Relaxed structures from a DFT study of these cases:
- tetrakis(dimethylamido)hafnium adsorbed on a full inhibitor layer of (diethylamino)trimethylsilane (bound by SiMe3(NEt2) → SiC7H18N* + ½ H2; 2.0 per nm²) on bare W(110)
- the reaction Hf(NMe2)4 → C8H23HfN4* + H* (by C-H scission; Hf(NMe2)4 = tetrakis(dimethylamido)hafnium) at a full inhibitor layer of (diethylamino)trimethylsilane (bound by SiMe3(NEt2) → SiC7H18N* + ½ H2; 2.0 per nm²) on bare W(110)
- the reaction Hf(NMe2)4 → Hf(NMe2)3* + NMe2* (Hf(NMe2)4 = tetrakis(dimethylamido)hafnium) at a full inhibitor layer of (diethylamino)trimethylsilane (bound by SiMe3(NEt2) → SiC7H18N* + ½ H2; 2.0 per nm²) on bare W(110)
- the reaction [C7H18NSi]* + Hf(NMe2)4 → NMe2* + [C7H18NSi]Hf(NMe2)3* (Hf(NMe2)4 = tetrakis(dimethylamido)hafnium) at a full inhibitor layer of (diethylamino)trimethylsilane (bound by SiMe3(NEt2) → SiC7H18N* + ½ H2; 2.0 per nm²) on bare W(110)
- tetrakis(dimethylamido)hafnium adsorbed on a full inhibitor layer of (diethylamino)trimethylsilane (bound by SiMe3(NEt2) → SiC7H18N* + ½ H2; 2.0 per nm²), less one molecule per cell, on bare W(110)
- the reaction Hf(NMe2)4 → C8H23HfN4* + H* (by C-H scission; Hf(NMe2)4 = tetrakis(dimethylamido)hafnium) at a full inhibitor layer of (diethylamino)trimethylsilane (bound by SiMe3(NEt2) → SiC7H18N* + ½ H2; 2.0 per nm²), less one molecule per cell, on bare W(110)

They can include metastable forms and reference structures, such as a clean host or a free molecule. Learned potentials proposed many of the starting structures, and made any amorphous part.

A slab (C29H78HfN7Si3W84), relaxed in r2SCAN+rVV10 with the first 42 atoms held:
202
Lattice="12.9382 0 0 -5.9863 11.47 0 0 0 30" pbc="T T F"
W 3.862 0.273 6
W 11.586 0.819 6
W 6.373 1.365 6
W 1.159 1.912 6
W 8.883 2.458 6
W 3.669 3.004 6
W -1.545 3.55 6
W 6.179 4.096 6
W 0.965 4.643 6
W 8.69 5.189 6
W 3.476 5.735 6
W -1.738 6.281 6
W 5.986 6.827 6
W 0.772 7.374 6
W 8.497 7.92 6
W 3.283 8.466 6
W -1.931 9.012 6
W 5.793 9.558 6
W 0.579 10.104 6
W -4.635 10.651 6
W 3.09 11.197 6
W 0 0 8.235
W 7.724 0.546 8.235
W 2.51 1.092 8.235
W 10.235 1.639 8.235
W 5.021 2.185 8.235
W -0.193 2.731 8.235
W 7.531 3.277 8.235
W 2.317 3.823 8.235
W 10.042 4.37 8.235
W 4.828 4.916 8.235
W -0.386 5.462 8.235
W 7.338 6.008 8.235
W 2.124 6.554 8.235
W -3.09 7.101 8.235
W 4.635 7.647 8.235
W -0.579 8.193 8.235
W 7.145 8.739 8.235
W 1.931 9.285 8.235
W -3.283 9.832 8.235
W 4.441 10.378 8.235
W -0.772 10.924 8.235
W 3.658 3.01 10.449
W 8.503 7.915 10.446
W 3.085 11.189 10.435
W 3.862 0.283 10.481
W 11.585 0.814 10.479
W 6.359 1.355 10.48
W 1.153 1.905 10.47
W 8.883 2.457 10.484
W -1.54 3.555 10.479
W 6.174 4.087 10.474
W 0.973 4.641 10.461
W 8.693 5.186 10.48
W 3.485 5.756 10.485
W -1.738 6.279 10.477
W 5.99 6.829 10.482
W 0.773 7.37 10.479
W 3.287 8.469 10.483
W -1.926 9.025 10.488
W 5.788 9.541 10.478
W 0.578 10.109 10.483
W -4.64 10.642 10.475
W 7.713 0.532 12.618
W 2.521 1.088 12.617
W 10.252 1.66 12.619
W 2.326 3.812 12.591
W 4.835 4.902 12.617
W -0.408 5.476 12.649
W 7.324 6.004 12.613
W 2.096 6.561 12.645
W -3.084 7.101 12.638
W -0.549 8.24 12.639
W 7.113 8.737 12.647
W 1.941 9.298 12.627
W -3.291 9.83 12.617
W 4.432 10.356 12.618
W 0.029 0.002 12.655
W 5.042 2.174 12.654
W -0.196 2.712 12.655
W 7.542 3.314 12.665
W 10.04 4.355 12.707
W 4.628 7.593 12.8
W -0.825 10.913 12.797
C 6.673 1.913 14.307
C 6.134 10.087 14.304
C -2.133 5.573 14.424
H 7.413 1.036 14.536
H 5.016 10.344 14.535
H -1.005 5.793 14.588
H -2.565 6.614 14.646
H 7.226 2.783 14.771
H -0.032 8.271 14.836
H 6.659 10.963 14.789
H -0.266 2.58 14.879
H 1.9 6.952 14.912
H 4.671 5.405 15.11
H -2.783 9.963 15.122
H 2.963 0.216 15.227
H 6.312 5.999 15.161
N 4.857 7.506 15.222
N -1.008 11.099 15.241
H 3.182 2.478 15.394
H 8.162 7.141 15.487
H 10.837 1.171 15.602
Si 5.451 1.354 15.623
C 5.326 6.142 15.608
Si 6.178 8.723 15.602
H 3.253 8.802 15.617
H 0.9 10.31 15.609
C -2.429 10.869 15.642
H 9.395 2.134 15.738
H 8.035 4.605 15.696
C 2.483 6.81 15.84
H -1.547 8.478 15.771
C -0.477 8.675 15.767
C -0.378 2.94 15.945
H 2.815 5.775 15.883
H -4.366 8.786 15.887
H 0.147 3.901 15.981
C 3.598 7.826 15.974
C -0.123 10.133 15.959
C 4.024 2.473 16.084
H 4.427 3.489 16.091
Si -2.451 4.718 16.108
C 7.839 7.998 16.073
C 10.349 1.926 16.236
N 11.169 3.134 16.255
H 1.38 1.827 16.472
C 8.681 4.628 16.577
H -0.023 8.088 16.566
H -0.117 0.931 16.711
H 1.775 6.964 16.659
C 0.345 1.916 16.803
H 3.835 7.928 17.038
H -0.145 10.355 17.031
H 7.391 0.797 17.142
H 3.686 2.248 17.101
C 5.385 5.85 17.1
H 7.856 7.761 17.143
H 4.81 10.236 17.077
C -2.704 10.732 17.136
C 6.45 1.343 17.222
H 8.485 3.735 17.174
H 5.896 4.896 17.249
H 8.41 5.494 17.182
H -0.527 5.912 17.178
C 5.694 9.609 17.194
H -3.786 10.727 17.288
C -1.592 5.788 17.392
H -2.038 6.785 17.432
H 6.695 2.383 17.461
H 6.526 10.263 17.475
H 9.483 0.454 17.576
C 10.088 1.363 17.63
H 4.4 5.782 17.567
H 5.958 6.609 17.635
H -2.306 9.806 17.556
H 3.688 0.098 17.709
H 1.876 9.517 17.809
H 0.331 2.207 17.857
H 2.379 4.242 17.864
H 5.52 8.924 18.029
H 5.894 0.939 18.073
H 11.02 1.121 18.141
H 9.55 2.088 18.244
H -1.687 5.33 18.381
H 1.241 5.439 18.503
C 1.96 4.67 18.788
H -0.046 8.103 18.786
C 2.237 9.546 18.848
H 3.318 9.696 18.81
H 4.513 3.804 19.265
H 1.409 3.861 19.294
H 1.789 10.436 19.32
N 2.981 5.226 19.642
H 6.996 7.83 19.575
N 1.913 8.335 19.567
C 0.483 8.18 19.748
H 6.365 6.221 19.96
C 3.928 4.229 20.096
H 0.255 7.269 20.312
C 6.418 7.253 20.314
H 0.046 9.027 20.298
H 5.596 9.849 20.261
Hf 3.2 7.052 20.491
N 5.095 7.798 20.503
H 3.428 3.396 20.613
H 4.643 4.665 20.808
C 5.136 9.165 20.99
H 6.997 7.262 21.25
H 4.122 9.544 21.184
H 1.183 5.271 21.893
H 5.7 9.25 21.931
N 2.56 6.77 22.413
C 1.506 5.844 22.766
H 0.624 6.361 23.176
H 3.844 8.176 23.306
H 1.84 5.123 23.529
C 3.033 7.494 23.572
H 2.233 8.091 24.038
H 3.418 6.812 24.345

A slab (C29H78HfN7Si3W84), relaxed in r2SCAN+rVV10 with the first 42 atoms held:
202
Lattice="12.9382 0 0 -5.9863 11.47 0 0 0 30" pbc="T T F"
W 3.862 0.273 6
W 11.586 0.819 6
W 6.373 1.365 6
W 1.159 1.912 6
W 8.883 2.458 6
W 3.669 3.004 6
W -1.545 3.55 6
W 6.179 4.096 6
W 0.965 4.643 6
W 8.69 5.189 6
W 3.476 5.735 6
W -1.738 6.281 6
W 5.986 6.827 6
W 0.772 7.374 6
W 8.497 7.92 6
W 3.283 8.466 6
W -1.931 9.012 6
W 5.793 9.558 6
W 0.579 10.104 6
W -4.635 10.651 6
W 3.09 11.197 6
W 0 0 8.235
W 7.724 0.546 8.235
W 2.51 1.092 8.235
W 10.235 1.639 8.235
W 5.021 2.185 8.235
W -0.193 2.731 8.235
W 7.531 3.277 8.235
W 2.317 3.823 8.235
W 10.042 4.37 8.235
W 4.828 4.916 8.235
W -0.386 5.462 8.235
W 7.338 6.008 8.235
W 2.124 6.554 8.235
W -3.09 7.101 8.235
W 4.635 7.647 8.235
W -0.579 8.193 8.235
W 7.145 8.739 8.235
W 1.931 9.285 8.235
W -3.283 9.832 8.235
W 4.441 10.378 8.235
W -0.772 10.924 8.235
W 3.658 3.01 10.448
W 8.503 7.914 10.446
W 3.084 11.189 10.437
W 3.863 0.283 10.48
W 11.584 0.813 10.479
W 6.358 1.355 10.48
W 1.153 1.905 10.47
W 8.882 2.457 10.484
W -1.539 3.554 10.479
W 6.175 4.087 10.474
W 0.974 4.642 10.459
W 8.693 5.185 10.48
W 3.486 5.757 10.485
W -1.738 6.278 10.477
W 5.99 6.83 10.482
W 0.773 7.37 10.479
W 3.286 8.469 10.483
W -1.926 9.024 10.488
W 5.789 9.54 10.479
W 0.578 10.108 10.483
W -4.639 10.642 10.475
W 7.71 0.531 12.619
W 2.52 1.09 12.615
W 10.253 1.657 12.621
W -0.192 2.711 12.649
W 2.327 3.815 12.59
W 4.836 4.904 12.617
W -0.406 5.473 12.648
W 7.324 6.005 12.614
W 2.097 6.562 12.644
W -3.084 7.099 12.638
W -0.551 8.239 12.639
W 7.115 8.737 12.648
W 1.941 9.298 12.628
W -3.292 9.829 12.617
W 4.432 10.354 12.619
W 0.03 0.003 12.656
W 5.04 2.175 12.654
W 7.541 3.314 12.666
W 10.04 4.351 12.706
W 4.627 7.595 12.802
W -0.826 10.914 12.796
C 6.67 1.915 14.311
C 6.139 10.081 14.308
C -2.125 5.562 14.418
H 7.413 1.042 14.541
H 5.021 10.339 14.536
H -0.998 5.779 14.585
H -2.56 6.598 14.651
H 7.216 2.794 14.769
H -0.044 8.271 14.816
H 6.665 10.961 14.787
H 1.881 6.983 14.933
H -0.136 2.583 14.957
H 4.636 5.422 15.108
H -2.805 9.968 15.11
H 2.95 0.222 15.216
H 6.282 5.997 15.163
N 4.847 7.519 15.229
N -1.022 11.096 15.231
H 3.14 2.432 15.404
H 8.207 7.215 15.398
H 10.985 1.129 15.606
Si 5.436 1.353 15.615
H 9.513 2.049 15.553
C 5.299 6.148 15.612
Si 6.179 8.723 15.615
H 3.252 8.826 15.62
H 0.882 10.301 15.608
C -2.445 10.873 15.63
H -1.575 8.479 15.73
C -0.504 8.67 15.743
H 8.074 5.138 15.855
H 2.791 5.804 15.905
C 2.466 6.843 15.859
C -0.325 2.945 16.006
H 4.388 3.495 16.004
C 3.592 7.85 15.983
H -4.391 8.801 16.038
C -0.144 10.124 15.951
C 4.004 2.473 16.065
H 0.176 3.916 16.067
Si -2.441 4.684 16.091
C 7.831 7.975 16.078
C 10.414 1.885 16.16
N 11.199 3.111 16.233
H 8.333 3.537 16.516
C 8.689 4.567 16.549
H -0.065 8.071 16.54
H 1.416 1.892 16.715
H 1.765 7.007 16.682
H -0.068 0.948 16.812
C 0.351 1.949 16.937
H 3.832 7.958 17.046
H -0.172 10.339 17.024
H 3.706 2.29 17.103
C 5.352 5.848 17.102
H 7.81 7.598 17.105
H 4.833 10.253 17.088
C -2.72 10.738 17.124
H 7.354 0.798 17.165
C 6.41 1.338 17.231
H 5.864 4.894 17.249
H -0.527 5.904 17.157
C 5.71 9.617 17.206
H -3.801 10.759 17.28
H 9.433 0.434 17.438
C -1.587 5.757 17.38
H -2.051 6.746 17.439
C 10.02 1.35 17.532
H 6.643 2.376 17.489
H -2.342 9.802 17.54
H 6.55 10.264 17.48
H 8.527 4.949 17.562
H 4.365 5.776 17.564
H 5.919 6.606 17.643
H 3.693 0.092 17.697
H 1.983 9.676 17.812
H 0.22 2.247 17.98
H 2.479 4.234 17.982
H 5.53 8.939 18.046
H 5.839 0.921 18.066
H 10.902 1.129 18.137
H 9.417 2.084 18.072
H -1.663 5.284 18.363
H 1.276 5.376 18.6
H 0.081 8.115 18.657
C 2.027 4.642 18.899
C 2.298 9.688 18.868
H 3.373 9.876 18.885
H 1.795 10.547 19.342
H 1.507 3.812 19.4
H 4.598 3.889 19.394
N 1.986 8.449 19.539
H 7.033 7.794 19.567
C 0.557 8.221 19.642
N 3.011 5.249 19.766
H 6.305 6.21 19.867
C 4.005 4.3 20.225
H 0.347 7.303 20.203
H 0.052 9.048 20.166
C 6.407 7.22 20.268
H 5.763 9.852 20.359
Hf 3.196 7.128 20.495
N 5.115 7.833 20.456
H 3.551 3.454 20.761
H 4.709 4.779 20.919
C 5.242 9.159 21.037
H 6.968 7.154 21.214
H 4.255 9.596 21.238
H 5.792 9.142 21.989
N 2.501 7.089 22.419
H 2.136 9.16 22.464
H 2.674 5.018 22.719
C 2.096 8.287 23.123
C 2.383 5.92 23.262
H 1.063 8.206 23.494
H 1.349 5.775 23.612
H 2.736 8.495 23.995
H 3.018 5.992 24.158

A slab (C21H54N3Si3W84), relaxed in r2SCAN+rVV10 with the first 42 atoms held:
165
Lattice="12.9382 0 0 -5.9863 11.47 0 0 0 25" pbc="T T F"
W 3.862 0.273 6
W 11.586 0.819 6
W 6.373 1.365 6
W 1.159 1.912 6
W 8.883 2.458 6
W 3.669 3.004 6
W -1.545 3.55 6
W 6.179 4.096 6
W 0.965 4.643 6
W 8.69 5.189 6
W 3.476 5.735 6
W -1.738 6.281 6
W 5.986 6.827 6
W 0.772 7.374 6
W 8.497 7.92 6
W 3.283 8.466 6
W -1.931 9.012 6
W 5.793 9.558 6
W 0.579 10.104 6
W -4.635 10.651 6
W 3.09 11.197 6
W 0 0 8.235
W 7.724 0.546 8.235
W 2.51 1.092 8.235
W 10.235 1.639 8.235
W 5.021 2.185 8.235
W -0.193 2.731 8.235
W 7.531 3.277 8.235
W 2.317 3.823 8.235
W 10.042 4.37 8.235
W 4.828 4.916 8.235
W -0.386 5.462 8.235
W 7.338 6.008 8.235
W 2.124 6.554 8.235
W -3.09 7.101 8.235
W 4.635 7.647 8.235
W -0.579 8.193 8.235
W 7.145 8.739 8.235
W 1.931 9.285 8.235
W -3.283 9.832 8.235
W 4.441 10.378 8.235
W -0.772 10.924 8.235
W 3.658 3.008 10.45
W 8.501 7.915 10.449
W 3.084 11.188 10.43
W 3.862 0.282 10.483
W 11.585 0.814 10.477
W 6.358 1.355 10.479
W 1.154 1.905 10.47
W 8.883 2.458 10.482
W -1.54 3.556 10.478
W 6.175 4.088 10.473
W 0.974 4.641 10.46
W 8.694 5.189 10.482
W 3.486 5.756 10.484
W -1.739 6.279 10.476
W 5.99 6.83 10.484
W 0.773 7.369 10.477
W 3.287 8.468 10.484
W -1.927 9.024 10.489
W 5.789 9.54 10.479
W 0.577 10.108 10.483
W -4.639 10.642 10.476
W 7.713 0.53 12.611
W 2.524 1.086 12.623
W 10.248 1.661 12.61
W 2.33 3.809 12.589
W 4.84 4.903 12.614
W -0.408 5.477 12.646
W 7.324 6.007 12.621
W 2.099 6.56 12.643
W -3.087 7.102 12.644
W -0.549 8.24 12.636
W 1.94 9.297 12.627
W -3.29 9.832 12.621
W 4.427 10.357 12.611
W 0.031 0.005 12.651
W 5.042 2.173 12.656
W -0.196 2.713 12.656
W 7.546 3.319 12.662
W 10.042 4.358 12.709
W 7.113 8.74 12.655
W 4.63 7.591 12.805
W -0.823 10.91 12.804
C 6.687 1.906 14.29
C 6.104 10.111 14.302
C -2.123 5.583 14.424
H 7.44 1.036 14.518
H 4.988 10.415 14.511
H -0.995 5.807 14.581
H -2.557 6.625 14.647
H 7.248 2.783 14.737
H -0.371 2.446 14.828
H 6.643 10.992 14.768
H 1.855 6.893 14.884
H -0.054 8.253 14.874
H 4.768 5.421 15.15
N 4.834 7.531 15.247
H -2.758 9.983 15.185
H 3.01 0.239 15.267
H 6.368 6.099 15.271
N -0.969 11.103 15.264
H 3.262 2.503 15.409
H 8.179 7.395 15.519
Si 5.507 1.354 15.641
H 3.157 8.751 15.565
Si 6.087 8.808 15.649
H 0.935 10.29 15.593
C 5.356 6.195 15.67
C -2.386 10.891 15.687
H 10.77 1.134 15.794
H 0.107 3.883 15.759
H 8.054 4.381 15.755
H 2.862 5.711 15.752
C 2.474 6.726 15.786
H -1.531 8.497 15.848
C -0.459 8.676 15.813
H 9.349 2.128 15.939
C -0.41 2.924 15.856
C 3.535 7.799 15.951
C -0.079 10.132 15.974
C 4.101 2.495 16.104
H 4.524 3.503 16.087
Si -2.441 4.735 16.108
H -4.503 9.028 16.079
N 11.16 3.143 16.23
C 7.765 8.168 16.163
H 1.387 1.865 16.355
C 10.334 1.951 16.385
C 8.696 4.68 16.586
H 1.768 6.787 16.619
H 0.005 8.094 16.611
H -0.081 1.011 16.82
C 0.384 1.997 16.762
H 8.38 5.67 16.913
H 3.73 7.93 17.019
H 4.562 10.265 17.026
H -0.07 10.368 17.043
H 7.485 0.779 17.087
H 3.756 2.297 17.123
C 6.561 1.347 17.202
H -0.487 5.818 17.242
C 5.354 5.915 17.169
H 7.763 7.845 17.209
C 5.496 9.724 17.186
C -2.634 10.785 17.188
H 6.843 2.384 17.411
H 8.548 3.995 17.424
H 5.899 4.987 17.351
C -1.566 5.769 17.41
H -1.946 6.793 17.44
H 6.261 10.462 17.448
H -3.71 10.83 17.369
H 4.348 5.795 17.572
H -2.266 9.848 17.61
H 3.808 0.138 17.74
H 5.857 6.702 17.734
C 10.169 1.531 17.844
H 0.459 2.405 17.774
H 9.549 0.637 17.934
H 6.036 0.969 18.083
H 5.369 9.073 18.055
H 11.134 1.322 18.306
H 9.693 2.329 18.418
H -1.729 5.316 18.392

A slab (C21H54N3Si3W84), relaxed in r2SCAN+rVV10 with the first 42 atoms held:
165
Lattice="12.9382 0 0 -5.9863 11.47 0 0 0 25" pbc="T T F"
W 3.862 0.273 6
W 11.586 0.819 6
W 6.373 1.365 6
W 1.159 1.912 6
W 8.883 2.458 6
W 3.669 3.004 6
W -1.545 3.55 6
W 6.179 4.096 6
W 0.965 4.643 6
W 8.69 5.189 6
W 3.476 5.735 6
W -1.738 6.281 6
W 5.986 6.827 6
W 0.772 7.374 6
W 8.497 7.92 6
W 3.283 8.466 6
W -1.931 9.012 6
W 5.793 9.558 6
W 0.579 10.104 6
W -4.635 10.651 6
W 3.09 11.197 6
W 0 0 8.235
W 7.724 0.546 8.235
W 2.51 1.092 8.235
W 10.235 1.639 8.235
W 5.021 2.185 8.235
W -0.193 2.731 8.235
W 7.531 3.277 8.235
W 2.317 3.823 8.235
W 10.042 4.37 8.235
W 4.828 4.916 8.235
W -0.386 5.462 8.235
W 7.338 6.008 8.235
W 2.124 6.554 8.235
W -3.09 7.101 8.235
W 4.635 7.647 8.235
W -0.579 8.193 8.235
W 7.145 8.739 8.235
W 1.931 9.285 8.235
W -3.283 9.832 8.235
W 4.441 10.378 8.235
W -0.772 10.924 8.235
W 3.864 0.284 10.479
W 11.588 0.82 10.49
W 6.36 1.353 10.48
W 1.152 1.9 10.475
W 8.886 2.461 10.489
W 3.658 3.008 10.454
W -1.544 3.557 10.488
W 6.174 4.085 10.471
W 0.969 4.643 10.466
W 8.696 5.19 10.478
W 3.477 5.734 10.473
W -1.742 6.28 10.473
W 5.986 6.823 10.469
W 0.771 7.367 10.473
W 8.487 7.928 10.451
W 3.286 8.466 10.468
W -1.925 9.027 10.482
W 5.802 9.564 10.483
W 0.581 10.111 10.476
W -4.625 10.652 10.461
W 3.105 11.19 10.456
W 7.718 0.525 12.614
W 2.5 1.096 12.62
W 5.039 2.177 12.649
W -0.187 2.759 12.64
W 2.314 3.823 12.604
W 4.821 4.928 12.63
W 7.314 5.985 12.618
W 2.109 6.563 12.634
W -3.07 7.107 12.624
W 4.629 7.646 12.64
W -0.532 8.24 12.62
W 7.147 8.71 12.63
W 1.951 9.302 12.621
W -3.293 9.845 12.603
W 4.438 10.336 12.648
W 12.908 0.012 12.694
W 10.28 1.671 12.668
W 7.538 3.309 12.654
W 10.035 4.366 12.729
W -0.402 5.475 12.68
W -0.822 10.901 12.799
C 6.664 1.91 14.287
C -2.238 5.703 14.399
H 7.428 1.063 14.523
H -2.559 6.826 14.508
C 5.432 11.369 14.493
H -1.121 5.81 14.649
H 4.626 10.575 14.677
H 10.933 0.847 14.843
H 7.204 2.784 14.751
H -0.596 8.388 14.928
H 6.7 8.559 14.955
H -4.605 9.234 15.216
H 1.188 10.419 15.24
N -0.816 11.02 15.239
H 3.083 2.189 15.363
H -2.319 9.563 15.384
H -2.898 11.21 15.375
H 1.121 1.236 15.497
Si 5.462 1.316 15.62
H 7.702 5.886 15.577
C 7.328 9.175 15.636
H 0.97 8.135 15.702
C 0.034 8.687 15.785
C 0.288 10.182 15.812
C -2.126 10.561 15.794
H 4.241 3.38 15.901
H 7.775 4.162 15.909
C 3.944 2.331 16.014
Si 6.533 10.845 15.965
H -0.264 3.195 16.114
Si 10.02 5.267 16.144
C 8.162 5.129 16.224
H 4.653 9.012 16.316
C 0.785 0.722 16.4
H 9.393 2.39 16.358
H -0.334 4.891 16.478
H 7.382 8.581 16.558
H 2.932 10.746 16.606
H -0.501 8.349 16.67
C -0.681 3.914 16.832
N 10.804 3.888 16.781
H -2.787 7.688 16.805
H 0.474 10.476 16.847
H 1.655 0.351 16.937
H 0.298 1.454 17.039
H 7.475 1.045 17.109
H 10.883 1.818 17.063
H 3.649 2.174 17.057
C 10.151 2.632 17.116
C 6.468 1.451 17.203
H 7.829 5.322 17.248
C -2.503 6.73 17.248
H 2.422 9.201 17.311
C 4.558 9.528 17.283
C -2.229 10.518 17.315
H 6.567 2.517 17.433
C 3.13 10.028 17.405
N 5.545 10.605 17.389
H -1.441 6.766 17.497
H -3.19 10.076 17.589
H 3.805 0.042 17.763
H -1.454 9.902 17.772
H 4.763 8.761 18.042
H 5.988 0.978 18.064
C -0.104 3.68 18.223
H 0.988 3.688 18.189
H -3.052 6.619 18.188
H 2.959 10.531 18.358
C 9.509 2.644 18.5
H -0.418 2.717 18.634
H 8.729 3.407 18.556
H 9.053 1.679 18.733
C 6.22 10.638 18.684
H -5.943 11.407 18.652
H -0.441 4.458 18.912
H 6.74 9.68 18.877
H 10.251 2.872 19.267
H 10.771 0.411 19.722
C 5.3 10.93 19.862
H 4.548 10.149 19.99
H 5.881 10.981 20.785

A slab (C29H78HfN7Si3W84), relaxed in r2SCAN+rVV10 with the first 42 atoms held:
202
Lattice="12.9382 0 0 -5.9863 11.47 0 0 0 30" pbc="T T F"
W 3.862 0.273 6
W 11.586 0.819 6
W 6.373 1.365 6
W 1.159 1.912 6
W 8.883 2.458 6
W 3.669 3.004 6
W -1.545 3.55 6
W 6.179 4.096 6
W 0.965 4.643 6
W 8.69 5.189 6
W 3.476 5.735 6
W -1.738 6.281 6
W 5.986 6.827 6
W 0.772 7.374 6
W 8.497 7.92 6
W 3.283 8.466 6
W -1.931 9.012 6
W 5.793 9.558 6
W 0.579 10.104 6
W -4.635 10.651 6
W 3.09 11.197 6
W 0 0 8.235
W 7.724 0.546 8.235
W 2.51 1.092 8.235
W 10.235 1.639 8.235
W 5.021 2.185 8.235
W -0.193 2.731 8.235
W 7.531 3.277 8.235
W 2.317 3.823 8.235
W 10.042 4.37 8.235
W 4.828 4.916 8.235
W -0.386 5.462 8.235
W 7.338 6.008 8.235
W 2.124 6.554 8.235
W -3.09 7.101 8.235
W 4.635 7.647 8.235
W -0.579 8.193 8.235
W 7.145 8.739 8.235
W 1.931 9.285 8.235
W -3.283 9.832 8.235
W 4.441 10.378 8.235
W -0.772 10.924 8.235
W 8.491 7.919 10.448
W 3.095 11.188 10.44
W 3.866 0.283 10.476
W 11.587 0.819 10.476
W 6.358 1.352 10.483
W 1.159 1.909 10.464
W 8.882 2.457 10.48
W 3.675 3.025 10.47
W -1.544 3.556 10.473
W 6.173 4.082 10.477
W 0.973 4.642 10.456
W 8.684 5.191 10.477
W 3.48 5.738 10.482
W -1.743 6.278 10.466
W 5.976 6.814 10.508
W 0.771 7.364 10.465
W 3.29 8.469 10.483
W -1.927 9.026 10.481
W 5.801 9.554 10.488
W 0.581 10.109 10.476
W -4.632 10.638 10.48
W 0.041 0.051 12.648
W 7.74 0.529 12.609
W 2.534 1.089 12.625
W 10.262 1.667 12.62
W -0.196 2.719 12.641
W 7.544 3.315 12.647
W 2.301 3.822 12.585
W -0.415 5.472 12.64
W 7.307 6.017 12.618
W 2.077 6.544 12.635
W -3.098 7.111 12.628
W -0.55 8.222 12.606
W 1.968 9.302 12.628
W -3.279 9.838 12.614
W 5.056 2.152 12.655
W 10.03 4.36 12.686
W 4.625 7.627 12.69
W 7.105 8.774 12.709
W 4.459 10.372 12.652
W -0.797 10.883 12.778
W 4.802 4.944 12.87
H 2.88 7.869 13.747
C 6.664 1.86 14.315
C -2.164 5.62 14.377
C 6.257 10.198 14.38
H 7.497 1.069 14.523
H 4.708 4.006 14.547
H -1.043 5.791 14.595
H -2.571 6.682 14.582
H 5.135 10.245 14.628
H 6.547 11.311 14.556
H 7.139 2.757 14.792
H -0.832 8.287 14.75
C 4.829 5.116 15.072
H 1.197 10.105 15.108
H 3.195 1.972 15.23
H 2.302 4.222 15.178
H 7.916 5.138 15.25
H 2.166 5.99 15.166
N -0.76 10.835 15.199
H -2.325 9.446 15.3
H 0.753 7.802 15.398
H -2.826 11.099 15.43
H 5.842 5.129 15.48
H -3.966 8.341 15.541
Si 5.522 1.109 15.621
H -0.318 2.252 15.585
H -0.167 3.983 15.586
H 4.845 8.163 15.609
C -0.104 8.443 15.576
C 0.298 9.901 15.695
C 2.526 5.132 15.769
H 7.549 7.369 15.816
C -2.069 10.397 15.774
Si 10.225 4.838 16.022
H 1.443 0.289 16.124
C 3.909 1.937 16.057
N 3.916 5.236 16.12
Si 6.946 9.726 16.094
H 3.116 9.876 16.124
H 9.338 1.931 16.165
C -0.566 3.149 16.177
H 8.037 3.686 16.232
C 8.369 4.721 16.154
C 8.086 8.254 16.167
N 10.931 3.291 16.259
H 2.502 8.223 16.319
H 4.105 2.97 16.354
H -0.642 8.081 16.453
C 4.614 8.453 16.646
H 1.894 5.066 16.67
C 3.194 8.963 16.719
H 0.539 10.117 16.742
H 10.834 1.276 16.762
C 10.195 2.165 16.812
C -5.242 11.278 16.808
H 3.44 1.445 16.908
H -0.077 0.508 16.956
H 7.548 0.684 17.026
H 8.004 5.264 17.023
N 5.591 9.397 17.12
C 6.572 1.148 17.186
H -2.507 7.024 17.238
H 4.701 7.511 17.227
H 8.385 8.088 17.208
C -2.108 10.24 17.292
H 1.216 2.924 17.401
C -2.126 6.009 17.376
H -1.036 6.058 17.409
H 6.756 2.192 17.463
C 0.144 3.097 17.525
H 1.042 6.63 17.629
H -3.05 9.771 17.571
H 2.905 9.18 17.749
H -1.309 9.602 17.67
H -4.753 11.135 17.773
H -2.043 11.194 17.816
H 6.704 6.809 17.922
H 6.1 0.659 18.041
H -0.247 2.291 18.149
H 0.004 4.032 18.075
C 9.72 2.391 18.248
H 9.058 3.258 18.301
Hf 3.915 5.437 18.254
H -2.468 5.647 18.351
H 9.168 1.532 18.632
C 1.244 7.046 18.616
H 1.05 8.128 18.553
C 5.655 9.55 18.57
H 4.888 2.666 18.663
H 11.454 0.229 18.761
H 3.931 10.841 18.804
H 10.565 2.582 18.913
C 6.81 6.401 18.928
H 6.703 9.551 18.898
H 3.449 1.705 19.044
H 7.72 5.783 18.952
N 2.598 6.772 19.039
H 5.2 8.661 19.028
C 4.974 10.796 19.118
N 3.211 3.8 19.241
C 4.02 2.604 19.323
N 5.643 5.639 19.314
H 0.506 6.628 19.318
H 6.982 7.246 19.612
H 1.475 2.849 19.982
H 1.485 4.617 20.114
C 2.109 3.726 20.176
H 2.776 8.528 20.207
H 5.007 10.802 20.211
H 4.394 2.442 20.346
C 2.865 7.434 20.304
H 6.671 4.441 20.726
C 5.814 5.128 20.663
H 3.871 7.21 20.661
H 4.923 4.598 20.998
H 2.149 7.119 21.078
H 2.473 3.635 21.213
H 6.008 5.949 21.37
